Relaxed structures: F-43m CdSe(100) on I4/mcm RbN3(001)

2 cells of CdSe(100) on 1 of RbN3(001), with [001] along [010]; the film is strained by +2.4% and +2.4% in the plane and −3.5% along its normal. The learned potential PET-MAD placed the film on the substrate, for up to three pairs of terminations. DFT then relaxed up to 6 Å on each side of the interface, with the rest of the substrate held and the rest of the film rigid, and the same atoms of each slab alone.

The interface (16 Cd, 30 N, 10 Rb and 16 Se atoms), relaxed in r2SCAN+rVV10:
72
Lattice="6.255 0 0 0 6.255 0 0 0 56" pbc="T T F"
N 2.306 0.82 6.847
N 3.142 6.248 6.846
N 3.976 5.418 6.851
Rb 0.009 -0.001 8.379
Rb 3.133 3.125 8.375
N 3.957 0.828 10.211
N 2.3 5.416 10.214
N 3.128 6.25 10.209
N 0.837 2.294 10.269
N 0.006 3.126 10.282
N 5.429 3.956 10.284
Rb 0 0 12.13
Rb 3.127 3.127 12.13
N 3.127 0 13.969
N 2.291 0.836 13.969
N 5.419 2.291 13.969
N 0 3.127 13.969
N 0.836 3.964 13.969
N 3.964 5.419 13.969
Rb 0 0 15.808
Rb 3.127 3.127 15.808
N 3.127 0 17.648
N 3.964 0.836 17.648
N 0.836 2.291 17.648
N 0 3.127 17.648
N 5.419 3.964 17.648
N 2.291 5.419 17.648
Rb 6.254 0.002 19.505
Rb 3.126 3.13 19.503
N 5.421 2.297 21.332
N 6.253 3.13 21.329
N 0.829 3.963 21.331
N 3.126 0.003 21.419
N 2.292 0.835 21.417
N 3.96 5.427 21.421
Rb 6.252 0.004 23.233
Rb 3.126 3.132 23.224
N 3.127 0.008 24.986
N 3.944 0.844 24.961
Se 0.001 3.134 24.982
N 2.31 5.427 24.954
Cd 4.987 1.873 26.775
Cd 1.269 4.399 26.772
Se 0.003 0.009 28.187
Se 3.129 3.138 28.194
Cd 1.576 1.56 29.668
Cd 4.684 4.715 29.669
Se 3.13 0.009 31.135
Se 0.002 3.137 31.135
Cd 4.693 1.573 32.61
Cd 1.566 4.701 32.61
Se 0.002 0.009 34.085
Se 3.13 3.137 34.085
Cd 1.566 1.573 35.56
Cd 4.693 4.701 35.56
Se 3.13 0.009 37.035
Se 0.002 3.137 37.035
Cd 4.693 1.573 38.509
Cd 1.566 4.701 38.509
Se 0.002 0.009 39.984
Se 3.13 3.137 39.984
Cd 1.566 1.573 41.459
Cd 4.693 4.701 41.459
Se 3.13 0.009 42.934
Se 0.002 3.137 42.934
Cd 4.707 1.592 44.399
Cd 1.55 4.683 44.402
Se 0.003 0.015 45.892
Se 3.135 3.141 45.898
Cd 1.956 1.196 47.278
Cd 4.317 5.098 47.276
Se 3.101 6.235 49.14

The strained slab of F-43m CdSe(100) alone (16 Cd and 16 Se atoms), relaxed in r2SCAN+rVV10:
32
Lattice="6.255 0 0 0 6.255 0 0 0 38.4" pbc="T T F"
Se 0.015 3.125 7.098
Cd 5.076 1.969 8.956
Cd 1.175 4.316 8.955
Se 6.254 0.011 10.344
Se 3.127 3.14 10.349
Cd 1.579 1.556 11.831
Cd 4.68 4.716 11.833
Se 3.128 0.008 13.3
Se 0 3.135 13.3
Cd 4.691 1.571 14.775
Cd 1.564 4.699 14.775
Se 0 0.008 16.25
Se 3.128 3.135 16.25
Cd 1.564 1.571 17.725
Cd 4.691 4.699 17.725
Se 3.128 0.008 19.2
Se 0 3.135 19.2
Cd 4.691 1.571 20.674
Cd 1.564 4.699 20.674
Se 0 0.008 22.149
Se 3.128 3.135 22.149
Cd 1.564 1.571 23.624
Cd 4.691 4.699 23.624
Se 3.128 0.008 25.099
Se 0 3.135 25.099
Cd 4.705 1.59 26.564
Cd 1.548 4.681 26.567
Se 0.001 0.014 28.057
Se 3.133 3.139 28.063
Cd 1.954 1.194 29.443
Cd 4.315 5.096 29.441
Se 3.099 6.234 31.305

The interface (16 Cd, 30 N, 10 Rb and 16 Se atoms), relaxed in r2SCAN+rVV10:
72
Lattice="6.255 0 0 0 6.255 0 0 0 56" pbc="T T F"
Rb 0.004 6.223 7.497
N 4.026 0.763 9.116
N 0.771 2.215 9.095
N 0.013 3.112 9.124
N 2.243 5.487 9.127
N 3.134 6.253 9.121
N 5.507 4.008 9.153
Rb 3.127 3.127 10.85
Rb 0.002 0.003 11.078
N 3.127 0 12.856
N 2.291 0.836 12.856
N 5.419 2.291 12.856
N 0 3.127 12.856
N 0.836 3.964 12.856
N 3.964 5.419 12.856
Rb 0 0 14.695
Rb 3.127 3.127 14.695
N 3.127 0 16.534
N 3.964 0.836 16.534
N 0.836 2.291 16.534
N 0 3.127 16.534
N 5.419 3.964 16.534
N 2.291 5.419 16.534
Rb 0 0 18.373
Rb 3.127 3.127 18.373
N 5.42 2.299 20.229
N 0 3.128 20.227
N 0.838 3.957 20.227
N 3.949 5.412 20.237
N 3.127 6.253 20.246
N 2.302 0.839 20.255
Rb 0.01 6.245 21.987
Rb 3.103 3.115 22.23
N 3.841 0.57 23.553
N 5.678 3.647 23.674
N 2.946 6.095 23.784
N 2.055 5.362 24.01
N 0.208 2.925 24.135
N 1.02 2.171 24.571
Rb 5.769 5.992 25.516
Cd 1.602 2.248 26.826
Se 3.123 0.393 27.614
Se 6.033 3.701 27.802
Cd 4.56 1.983 29.223
Cd 1.495 5.2 29.203
Se 6.178 0.485 30.688
Se 3.042 3.617 30.674
Cd 1.48 2.054 32.142
Cd 4.608 5.182 32.142
Se 3.044 0.49 33.617
Se 6.172 3.618 33.617
Cd 4.608 2.054 35.092
Cd 1.48 5.182 35.092
Se 6.172 0.49 36.566
Se 3.044 3.618 36.566
Cd 1.48 2.054 38.041
Cd 4.608 5.182 38.041
Se 3.044 0.49 39.516
Se 6.172 3.618 39.516
Cd 4.608 2.054 40.991
Cd 1.48 5.182 40.991
Se 6.172 0.49 42.466
Se 3.044 3.618 42.466
Cd 1.48 2.054 43.94
Cd 4.608 5.182 43.94
Se 3.053 0.482 45.411
Se 6.162 3.626 45.413
Cd 4.604 2.055 46.911
Cd 1.481 5.181 46.911
Se 0.088 0.663 48.416
Se 2.877 3.452 48.424
Cd 4.605 5.192 48.493

The slab of I4/mcm RbN3(001) alone (30 N and 10 Rb atoms), relaxed in r2SCAN+rVV10:
40
Lattice="6.255 0 0 0 6.255 0 0 0 32" pbc="T T F"
Rb 0.004 6.223 6.955
N 4.026 0.763 8.573
N 0.771 2.215 8.553
N 0.013 3.112 8.582
N 5.507 4.008 8.611
N 2.243 5.487 8.585
N 3.134 6.253 8.579
Rb 3.127 3.127 10.307
Rb 0.002 0.003 10.536
N 3.127 0 12.313
N 2.291 0.836 12.313
N 5.419 2.291 12.313
N 0 3.127 12.313
N 0.836 3.964 12.313
N 3.964 5.419 12.313
Rb 0 0 14.153
Rb 3.127 3.127 14.153
N 3.127 0 15.992
N 3.964 0.836 15.992
N 0.836 2.291 15.992
N 0 3.127 15.992
N 5.419 3.964 15.992
N 2.291 5.419 15.992
Rb 0 0 17.831
Rb 3.127 3.127 17.831
N 2.306 0.838 19.691
N 5.413 2.299 19.693
N -0.001 3.123 19.69
N 0.841 3.947 19.687
N 3.952 5.409 19.694
N 3.129 6.251 19.692
Rb 0.004 6.246 21.425
Rb 3.123 3.125 21.694
N 4.011 0.748 23.363
N 0.761 2.217 23.397
N 6.252 3.112 23.394
N 5.487 4.006 23.395
N 2.222 5.475 23.422
N 3.116 6.239 23.391
Rb 6.228 6.244 24.968

The strained slab of F-43m CdSe(100) alone (16 Cd and 16 Se atoms), relaxed in r2SCAN+rVV10:
32
Lattice="6.255 0 0 0 6.255 0 0 0 34.56" pbc="T T F"
Cd 1.481 2.054 6.831
Se 3.214 0.321 6.9
Se 6.006 3.788 6.904
Cd 4.61 2.052 8.408
Cd 1.484 5.182 8.411
Se 6.182 0.5 9.91
Se 3.038 3.609 9.91
Cd 1.483 2.053 11.378
Cd 4.611 5.181 11.378
Se 3.047 0.489 12.853
Se 6.174 3.617 12.853
Cd 4.611 2.053 14.327
Cd 1.483 5.181 14.327
Se 6.174 0.489 15.802
Se 3.047 3.617 15.802
Cd 1.483 2.053 17.277
Cd 4.611 5.181 17.277
Se 3.047 0.489 18.752
Se 6.174 3.617 18.752
Cd 4.611 2.053 20.227
Cd 1.483 5.181 20.227
Se 6.174 0.489 21.701
Se 3.047 3.617 21.701
Cd 1.483 2.053 23.176
Cd 4.611 5.181 23.176
Se 3.055 0.481 24.646
Se 6.164 3.625 24.649
Cd 4.607 2.054 26.147
Cd 1.484 5.18 26.147
Se 0.09 0.662 27.652
Se 2.879 3.451 27.66
Cd 4.608 5.191 27.729

The interface (16 Cd, 30 N, 10 Rb and 16 Se atoms), relaxed in r2SCAN+rVV10:
72
Lattice="6.255 0 0 0 6.255 0 0 0 56" pbc="T T F"
N 2.306 0.82 7.532
N 3.976 5.418 7.536
N 3.142 6.248 7.531
Rb 0.009 -0.001 9.064
Rb 3.133 3.125 9.061
N 3.957 0.828 10.896
N 2.3 5.416 10.899
N 3.128 6.25 10.894
N 0.837 2.294 10.954
N 0.006 3.126 10.967
N 5.429 3.956 10.969
Rb 0 0 12.815
Rb 3.127 3.127 12.815
N 3.127 0 14.654
N 2.291 0.836 14.654
N 5.419 2.291 14.654
N 0 3.127 14.654
N 0.836 3.964 14.654
N 3.964 5.419 14.654
Rb 0 0 16.493
Rb 3.127 3.127 16.493
N 3.127 0 18.333
N 3.964 0.836 18.333
N 0.836 2.291 18.333
N 0 3.127 18.333
N 5.419 3.964 18.333
N 2.291 5.419 18.333
Rb 3.125 3.124 20.236
Rb 6.254 6.247 20.172
N 2.321 0.808 22.011
N 3.147 6.223 22.032
N 5.378 2.276 22.109
N 6.229 3.091 22.087
N 0.825 3.905 22.07
N 3.973 5.386 22.057
Rb 0.041 6.234 23.764
Rb 3.06 2.958 24.204
N 2.465 5.625 25.023
N 3.369 0.029 25.338
N 4.287 0.706 25.667
Cd 5.558 5.988 27.477
Se 1.24 1.295 27.644
Se 4.071 3.987 27.684
Cd 2.613 5.772 29.102
Cd 5.813 2.682 29.21
Se 4.234 1.044 30.621
Se 1.12 4.232 30.663
Cd 2.674 2.637 32.109
Cd 5.801 5.765 32.109
Se 1.11 1.073 33.584
Se 4.237 4.201 33.584
Cd 5.801 2.637 35.059
Cd 2.674 5.765 35.059
Se 4.237 1.073 36.533
Se 1.11 4.201 36.533
Cd 2.674 2.637 38.008
Cd 5.801 5.765 38.008
Se 1.11 1.073 39.483
Se 4.237 4.201 39.483
Cd 5.801 2.637 40.958
Cd 2.674 5.765 40.958
Se 4.237 1.073 42.433
Se 1.11 4.201 42.433
Cd 2.674 2.637 43.907
Cd 5.801 5.765 43.907
Se 1.118 1.082 45.378
Se 4.227 4.193 45.38
Cd 5.802 2.638 46.878
Cd 2.67 5.764 46.878
Se 4.409 0.901 48.383
Se 0.942 4.367 48.391
Cd 2.671 2.627 48.46
